Relaxed structures: amorphous Si40N31C29 at 2.470 g/cm³

A learned potential made each cell by melting and quenching, and DFT then relaxed it at 0 K.

A cell of the glass, at a fixed density (C28N30Si39), relaxed in r2SCAN+rVV10:
97
Lattice="10.7577 0 0 0 10.7577 0 0 0 10.7577" pbc="T T T"
Si 8.83 0.054 0.018
Si 9.143 7.981 0.068
C 2.226 1.866 0.247
N 5.355 2.535 0.207
Si 7.754 5.357 0.257
Si 10.57 5.484 0.335
N 3.535 4.689 0.445
Si 2.572 6.11 0.479
Si 5.129 4.233 0.641
C 5.723 7.997 0.757
Si 6.504 1.532 1.136
N 9.349 10.712 1.761
N 7.908 2.416 1.877
N 9.007 7.962 1.858
N 7.767 5.379 2.034
C 5.829 8.143 1.978
N 10.366 5.408 2.077
Si 1.882 1.689 2.2
C 2.099 6.756 2.237
N 0.184 2.429 2.378
Si 9.355 1.539 2.543
C 5.388 4.089 2.455
C 5.41 1.037 2.554
C 1.474 7.872 2.578
Si 7.199 3.86 2.708
Si 9.041 6.377 2.657
Si 9.71 9.265 2.748
Si 0.254 4.065 3
C 0.815 8.953 2.989
Si 4.369 2.557 3.093
Si 2.326 5.209 3.437
C 5.289 0.252 3.614
Si 4.726 5.441 3.651
Si 5.398 7.712 3.699
Si 1.775 10.3 3.955
N 9.187 1.379 4.327
N 7.306 3.508 4.385
N 9.104 6.669 4.39
N 9.068 9.419 4.415
N 10.082 4.091 4.515
Si 3.813 9.058 4.74
N 5.011 10.436 4.654
Si 8.823 2.94 4.986
Si 5.656 3.133 5.042
N 6.603 7.929 5.073
Si 8.313 8.045 5.158
C 2.084 5.387 5.295
Si 10.118 5.609 5.342
Si 9.601 0.014 5.392
C 5.03 4.896 5.455
C 0.747 0.014 5.57
C 1.116 6.17 5.868
C 3.969 7.833 6.139
Si 3.515 5.078 6.516
C 5.989 5.484 6.495
Si 5.731 7.384 6.534
N 8.667 2.87 6.676
C 1.291 0.312 6.763
N 9.483 5.502 6.98
N 8.68 8.101 6.991
N 8.773 0.044 7.052
C 1.594 6.945 7.064
C 3.128 6.998 7.126
Si 5.697 2.863 7.295
C 6.608 4.582 7.339
Si 8.397 4.31 7.635
Si 9.813 7.018 7.638
Si 8.296 1.578 7.72
C 3.929 3.576 7.773
C 1.793 0.496 7.961
C 0.77 7.537 8.004
N 6.567 1.525 8.121
Si 8.261 9.423 8.057
C 5.768 7.995 8.436
N 6.524 9.402 8.444
Si 3.759 7.916 8.639
C 3.369 3.171 8.929
Si 2.963 10.094 8.892
Si 6.081 0.182 9.192
C 9.389 2.234 9.18
C 9.118 3.635 9.241
N 4.367 0.271 9.503
Si 1.211 8.115 9.766
N 9.014 9.371 9.778
Si 1.054 0.764 9.854
C 10.009 1.248 9.977
Si 6.264 7.065 10.034
N 2.799 7.365 10.077
N 1.566 9.826 10.059
Si 3.969 1.823 10.164
N 7.972 6.918 10.243
Si 2.331 3.697 10.374
C 9.208 4.502 10.356
N 6.111 5.32 10.48
N 1.302 5.018 10.587
N 10.672 7.239 10.594
N 7.115 0.441 10.67

A cell of the glass, at a fixed density (C30N32Si41), relaxed in r2SCAN+rVV10:
103
Lattice="10.9632 0 0 0 10.9632 0 0 0 10.9632" pbc="T T T"
Si 0.052 4.909 0.046
C 1.619 6.923 0.232
N 8.738 9.099 0.404
C 3.753 2.371 0.507
C 2.826 1.241 0.663
Si 10.244 10.042 0.722
N 4.927 2.451 1.013
C 2.543 7.213 1.098
C 6.03 8.801 1.275
Si 3.138 8.92 1.341
Si 9.091 4.452 1.608
N 5.15 5.732 1.554
Si 7.624 9.816 1.608
N 10.809 4.752 1.741
N 6.964 0.452 1.862
C 2.437 0.701 1.851
Si 3.47 5.95 1.984
C 4.909 8.91 2.06
Si 1.333 10.173 2.085
N 9.349 10.681 2.189
Si 5.585 1.469 2.315
N 2.594 4.603 2.294
C 8.269 3.073 2.369
Si 8.393 1.238 2.544
C 8.115 5.748 2.467
Si 1.059 4.863 2.927
Si 5.601 5.758 3.244
C 7.373 6.32 3.318
Si 3.598 0.674 3.428
Si 6.815 3.04 3.624
N 4.132 6.759 3.664
Si 9.945 9.874 3.749
N 0.708 10.28 3.725
Si 4.904 8.812 3.931
C 1.091 6.471 3.993
C 0.008 7.229 4.032
C 9.846 7.961 3.99
C 0.745 3.678 4.261
N 5.694 4.319 4.257
N 3.477 9.999 4.294
C 8.344 1.067 4.423
C 6.584 8.628 4.743
Si 8.1 7.381 4.821
Si 2.85 6.473 4.884
C 8.724 10.755 4.867
C 7.757 2.193 5.019
C 1.525 3.049 4.964
Si 1.839 10.219 5.067
Si 2.798 1.857 5.369
Si 4.852 4.159 5.83
Si 7.573 9.697 5.849
N 3.461 5.197 5.938
N 8.267 6.139 6.138
N 1.202 8.997 6.109
N 1.872 0.615 6.23
N 4.175 2.532 6.248
C 7.925 2.771 6.357
N 8.828 8.559 6.431
Si 2.647 8.103 6.491
Si 7.642 4.619 6.724
Si 10.563 8.988 6.835
N 5.936 4.747 7.089
Si 8.931 7.137 7.447
N 10.28 10.615 7.358
Si 0.674 0.736 7.564
Si 2.871 5.406 7.579
N 0.001 2.394 7.719
Si 9.265 2.781 7.727
N 10.633 7.478 7.709
N 1.182 5.03 7.797
Si 6.595 10.452 7.794
Si 6.984 1.758 7.897
Si 4.112 1.995 7.937
C 2.678 7.218 8.08
N 8.66 4.403 8.171
Si 1.097 3.454 8.493
Si 0.932 6.635 8.515
N 2.648 2.641 8.631
N 5.63 2.579 8.64
C 4.934 10.237 8.597
C 4.004 0.279 8.652
N 8.534 1.576 8.731
Si 5.582 4.313 8.765
Si 9.238 10.948 8.794
N 7.867 9.875 8.927
N 8.281 7.022 9.073
C 3.781 7.355 9.1
C 3.848 4.896 9.18
C 0.935 0.13 9.431
Si 8.245 5.301 9.599
C 4.218 6.235 9.715
Si 4.57 8.86 9.791
N 6.578 5.079 9.983
Si 7.819 8.479 9.986
C 10.675 10.817 10.021
Si 2.693 0.113 10.076
Si 2.881 3.551 10.161
N 1.104 3.756 10.231
C 0.709 6.522 10.349
N 3.346 9.62 10.743
N 9.281 4.764 10.83
C 6.093 8.174 10.839
Si 5.626 6.248 10.915

A cell of the glass, at a fixed density (C28N30Si39), relaxed in r2SCAN+rVV10:
97
Lattice="10.7577 0 0 0 10.7577 0 0 0 10.7577" pbc="T T T"
C 1.674 5.926 0.184
N 5.402 10.199 0.228
N 3.29 8.449 0.432
C 4.193 2.625 0.491
Si 9.965 3.119 0.472
Si 1.713 7.688 0.51
N 1.578 10.723 0.885
C 7.988 8.906 1.017
Si 7.442 4.601 1.148
Si 6.658 2.455 1.201
N 9.206 4.457 1.279
Si 10.605 0.145 1.375
C 4.812 2.687 1.643
N 10.024 1.813 1.713
Si 2.772 9.548 1.674
C 7.054 8.596 1.774
Si 5.787 9.932 1.98
N 1.622 8.356 2.221
N 10.066 9.808 2.649
N 7.363 5.359 2.708
N 4.182 9.728 2.705
C 7.175 1.899 2.911
Si 9.14 5.067 2.921
C 6.968 0.348 3.226
Si 9.119 2.194 3.221
Si 0.605 8.905 3.509
Si 5.442 2.769 3.557
N 9.896 6.438 3.617
Si 8.714 10.27 3.687
N 9.678 3.717 3.87
Si 6.173 5.813 3.929
Si 3.959 9.277 4.42
N 5.593 4.232 4.511
C 9.572 0.934 4.592
N 4.65 1.61 4.64
Si 0.824 6.533 4.629
C 1.204 10.405 4.567
N 8.396 8.958 4.708
N 2.581 5.822 4.752
Si 4.066 6.838 4.848
Si 8.829 7.252 4.756
Si 6.034 0.531 4.911
C 0.319 0.817 4.889
N 7.11 6.887 4.873
C 2.557 10.481 4.905
N 5.521 9.614 5.178
Si 10.457 3.635 5.439
Si 3.016 1.449 5.503
Si 6.862 8.524 5.481
C 0.936 1.939 5.601
C 2.822 4.642 5.613
Si 4.663 4.456 5.991
N 6.981 1.419 6.115
C 0.28 5.47 6.085
Si 8.717 1.441 6.219
N 4.757 6.214 6.495
N 9.234 3.063 6.574
Si 9.777 6.686 6.802
Si 1.711 4.838 7.125
N 7.279 8.634 7.122
N 3 1.554 7.297
N 5.097 3.392 7.318
Si 1.314 1.867 7.539
N 9.084 0.384 7.576
Si 6.315 2.135 7.613
C 10.098 8.278 7.799
Si 8.632 9.477 7.822
C 0.778 3.547 8.15
Si 9.652 3.804 8.098
C 8.868 5.638 8.055
Si 4.468 6.428 8.273
N 5.546 0.772 8.399
C 2.86 5.436 8.545
Si 3.879 1.048 8.709
C 7.779 6.093 8.749
Si 6.842 7.946 8.666
Si 4.215 3.977 8.795
C 0.145 8.376 8.833
N 0.764 0.819 8.879
N 5.085 7.95 8.952
Si 9.775 0.919 9.115
N 5.274 5.207 9.303
N 3.251 10.325 9.278
C 7.464 2.744 9.365
C 7.676 9.481 9.443
C 9.044 2.702 9.491
Si 6.887 4.808 9.707
Si 6.435 0.188 9.799
C 3.803 2.549 9.943
C 2.159 5.249 9.904
C 0.903 8.647 9.858
Si 1.631 10.376 9.865
Si 1.24 3.667 9.981
Si 4.302 9.135 10.04
N 6.961 1.742 10.403
C 9.554 10.526 10.623
C 8.553 9.592 10.658

A cell of the glass, at a fixed density (C30N32Si41), relaxed in r2SCAN+rVV10:
103
Lattice="10.9632 0 0 0 10.9632 0 0 0 10.9632" pbc="T T T"
N 2.771 7.365 0.183
N 5.511 7.809 0.308
N 6.283 10.653 0.261
N 10.124 0.723 0.392
Si 8.98 2.008 0.477
Si 10.252 6.734 0.505
N 9.568 3.632 0.561
Si 7.003 7.022 0.765
C 6.301 5.333 0.953
Si 0.092 8.77 1.059
C 1.837 1.883 1.281
N 2.335 4.783 1.441
Si 4.118 7.75 1.439
C 5.3 4.845 1.475
N 9.695 6.043 2.001
Si 6.178 10.557 2.032
Si 9.95 0.401 2.141
N 8.468 1.433 2.074
Si 1.602 3.411 2.208
Si 9.399 4.361 2.152
N 7.514 7.642 2.281
C 10.138 9.56 2.396
Si 3.78 4.861 2.497
C 4.843 9.177 2.462
Si 1.708 1.062 2.931
C 3.748 6.662 2.918
C 5.338 0.812 3.128
Si 9.06 7.258 3.091
N 2.259 10.42 3.124
C 10.793 3.731 3.234
N 7.981 3.964 3.179
Si 6.529 8.687 3.226
N 0.025 1.005 3.403
Si 7.739 2.225 3.453
Si 4.004 10.479 3.472
C 9.996 8.798 3.59
C 2.84 7.174 3.714
C 5.915 1.876 3.782
C 3.611 3.624 3.824
C 2.352 2.718 3.864
C 0.241 4.577 4.202
Si 7.232 4.893 4.413
C 1.956 7.739 4.512
Si 10.447 2.126 4.552
Si 2.012 9.59 4.702
N 8.776 1.842 4.822
Si 4.928 3.014 4.907
N 6.909 8.234 4.875
Si 8.053 6.84 5.041
N 3.571 10.189 5.148
C 0.902 4.987 5.213
N 6.075 4.243 5.45
Si 10.204 9.176 5.477
Si 1.77 3.228 5.642
Si 1.05 6.715 5.827
N 0.816 9.946 5.926
N 0.37 2.22 6.069
Si 7.159 9.411 6.098
N 8.802 10.138 6.078
N 10.449 7.525 6.197
Si 8.48 0.922 6.293
C 5.952 10.829 6.266
Si 4.093 0.252 6.371
C 9.201 6.753 6.433
C 4.193 2.269 6.505
C 6.705 0.944 6.582
C 3.017 3.246 7.108
Si 6.166 4.892 7.182
C 2.333 6.427 7.21
N 9.105 1.838 7.638
Si 5.68 2.07 7.568
Si 1.442 10.219 7.581
N 3.041 10.96 7.702
Si 10.837 1.896 7.811
Si 3.519 5.061 7.774
C 6.764 8.827 7.776
Si 8.484 5.884 7.879
C 2.161 7.539 7.87
N 6.601 3.416 8.053
N 0.401 0.298 8.51
C 1.794 8.621 8.486
Si 8.171 2.97 8.601
N 9.04 4.43 8.826
C 6.24 9.019 8.865
N 5.308 1.107 9.028
Si 2.275 3.151 8.993
C 0.469 3.018 9.118
Si 3.687 0.43 9.252
C 8.481 6.841 9.387
N 2.869 4.765 9.463
N 2.885 1.796 9.968
Si 10.402 4.24 9.954
N 7.816 2.001 10.125
Si 6.51 0.965 10.173
Si 2.338 8.804 10.231
N 3.759 9.894 10.213
Si 0.491 0.325 10.308
Si 5.398 9.299 10.429
N 0.326 5.665 10.559
C 8.501 7.118 10.634
C 1.862 1.451 10.931
Si 2.12 5.653 10.863
N 0.964 9.682 10.876

A cell of the glass, at a fixed density (C28N30Si39), relaxed in r2SCAN+rVV10:
97
Lattice="10.7577 0 0 0 10.7577 0 0 0 10.7577" pbc="T T T"
Si 5.058 7.711 0.009
C 8.54 6.287 0.24
N 2.856 5.107 0.325
N 10.679 4.167 0.4
Si 4.579 4.537 0.435
N 7.33 0.567 0.526
N 5.483 6.054 0.482
N 3.448 7.996 0.562
N 6.393 8.397 0.941
N 0.775 7.072 0.98
Si 7.529 2.252 1.127
Si 2.52 6.664 1.079
Si 6.982 6.696 1.163
Si 7.03 9.91 1.626
C 4.883 3.223 1.917
C 5.993 2.462 2.133
Si 10.312 3.995 2.131
C 8.705 9.462 2.19
C 8.779 2.811 2.389
N 2.276 6.403 2.747
C 7.199 6.075 2.921
Si 0.602 6.785 2.884
N 10.093 5.603 3.023
C 9.542 9.309 3.068
C 2.261 1.489 3.164
Si 3.711 2.662 3.245
N 6.38 10.453 3.2
C 5.965 5.802 3.316
Si 1.116 2.937 3.458
N 4.815 5.518 3.52
C 8.308 2.381 3.609
Si 6.619 1.422 3.723
N 2.584 3.884 3.823
Si 3.144 5.527 3.919
C 2.188 0.552 4.144
Si 8.687 5.963 4.073
N 0.595 7.687 4.391
N 4.575 1.947 4.612
Si 9.988 8.712 4.703
N 0.112 2.367 4.778
N 8.696 7.497 5.027
Si 6.072 10.061 5.027
Si 3.824 0.324 5.143
Si 9.247 2.981 5.1
Si 0.713 0.75 5.305
N 8.591 4.667 5.264
N 6.887 0.754 5.396
C 2.955 6.174 5.579
N 10.504 10.059 5.737
Si 1.411 7.127 5.837
Si 4.673 2.869 6.123
N 6.328 3.22 6.172
N 6.351 6.173 6.348
Si 7.238 4.665 6.439
Si 7.577 7.519 6.394
N 6.534 8.949 6.395
Si 2.065 4.646 6.499
N 8.892 2.285 6.639
Si 7.244 1.804 6.691
N 0.626 5.759 6.682
C 3.155 0.809 6.824
Si 4.516 6.103 6.789
C 1.639 0.846 7.003
C 3.894 4.274 7.076
N 1.435 8.332 7.087
Si 0.614 9.857 7.294
Si 1.196 2.637 7.638
N 8.875 7.376 7.735
C 4.156 1.403 7.755
Si 10.158 6.032 7.941
Si 5.993 9.513 8.038
C 5.38 0.701 8.086
Si 9.715 2.731 8.128
C 4.014 7.264 8.146
C 7.742 4.392 8.16
C 6.603 1.513 8.462
Si 2.156 7.569 8.525
Si 3.782 3.188 8.603
C 9.154 4.548 8.596
C 4.794 8.27 8.954
Si 8.971 8.579 9.033
N 7.542 9.615 8.956
C 10.488 9.709 8.962
N 2.07 3.318 9.111
C 9.413 1.275 9.243
Si 6.656 3.318 9.236
C 10.461 0.41 9.431
C 0.715 6.361 9.373
Si 7.748 0.496 9.543
N 4.993 3.641 9.747
Si 3.01 9.11 9.95
Si 1.428 4.572 10.187
Si 9.066 4.528 10.458
Si 0.937 10.311 10.464
N 7.722 3.383 10.619
C 0.09 6.953 10.592
C 9.394 7.282 10.566

A cell of the glass, at a fixed density (C30N32Si41), relaxed in r2SCAN+rVV10:
103
Lattice="10.9632 0 0 0 10.9632 0 0 0 10.9632" pbc="T T T"
Si 9.083 2.748 0.03
Si 4.062 0.896 0.058
N 5.699 1.596 0.095
Si 2.29 7.526 0.098
Si 0.152 9.599 0.072
Si 2.894 3.607 0.306
Si 9.827 0.482 0.454
N 8.17 6.069 0.539
Si 6.435 6.124 0.612
C 4.122 7.681 0.648
N 1.705 9.143 0.554
N 1.281 4.006 0.801
Si 0.412 5.513 0.942
Si 6.134 3.121 0.966
N 10.28 2.012 1.127
N 7.863 3.37 1.063
N 1.634 6.609 1.46
N 3.583 0.186 1.554
Si 8.543 4.814 1.84
Si 2.753 9.652 1.82
Si 0.283 3.165 2.013
N 10.242 4.68 1.974
C 3.848 8.169 2.19
C 6.231 6.258 2.412
N 5.407 3.497 2.566
Si 3.636 3.716 2.568
Si 2.56 6.833 2.893
C 6.634 7.363 2.978
Si 3.366 0.574 3.258
N 3.221 5.3 3.361
N 2.227 10.182 3.393
N 7.934 4.535 3.509
Si 6.214 4.782 3.473
C 6.805 8.483 3.634
C 2.744 2.348 3.741
C 1.138 2.538 3.717
Si 4.986 9.024 3.71
N 4.776 10.816 4.034
N 1.675 7.495 4.3
Si 1.626 9.185 4.658
C 0.357 2.312 4.86
Si 8.691 3.81 4.909
C 10.895 9.751 4.893
C 9.831 2.394 5.026
Si 3.783 5.212 5.02
N 5.503 5.27 4.961
C 9.887 10.435 4.979
C 10.03 5.063 5.349
N 4.961 8.238 5.303
Si 3.577 3.007 5.391
Si 5.382 0.543 5.514
N 0.112 5.562 5.489
Si 6.721 8.116 5.477
Si 9.032 0.9 5.721
N 5.068 2.243 5.763
C 7.167 0.793 5.993
Si 1.283 6.818 5.958
N 7.462 3.833 6.172
N 7.368 6.682 6.232
N 2.453 9.162 6.23
Si 6.447 5.261 6.395
C 2.958 6.18 6.457
Si 1.272 1.966 6.629
Si 3.823 7.989 6.573
Si 6.584 2.426 6.706
N 7.567 9.038 6.71
N 2.525 3.147 6.765
N 4.527 10.759 6.829
Si 2.756 10.769 6.941
Si 7.634 10.609 7.354
N 9.212 0.362 7.464
Si 8.143 7.594 7.509
Si 2.708 4.623 7.699
C 0.208 7.201 7.671
C 9.872 7.28 8.018
N 4.786 8.286 8.044
C 5.597 5.293 8.154
Si 5.047 10.031 8.325
C 0.371 2.271 8.412
N 6.599 2.548 8.486
C 1.152 4.718 8.722
C 2.742 0.061 8.792
Si 9.937 1.003 8.842
C 4.26 4.722 8.756
N 6.602 10.684 8.759
C 0.185 3.741 8.88
Si 5.679 7.09 9.003
N 7.446 7.314 9.071
Si 6.784 4.184 9.183
C 8.672 4.633 9.233
Si 0.898 6.479 9.298
C 3.869 10.767 9.517
Si 1.577 1.247 9.573
C 9.743 3.81 9.553
Si 6.782 1.225 9.655
Si 8.95 6.432 9.841
C 0.162 0.08 10.002
C 4.289 4.452 10.116
C 8.57 1.179 10.204
N 2.728 2.004 10.645
N 10.65 6.386 10.554
C 5.693 4.491 10.747
C 5.205 7.287 10.858
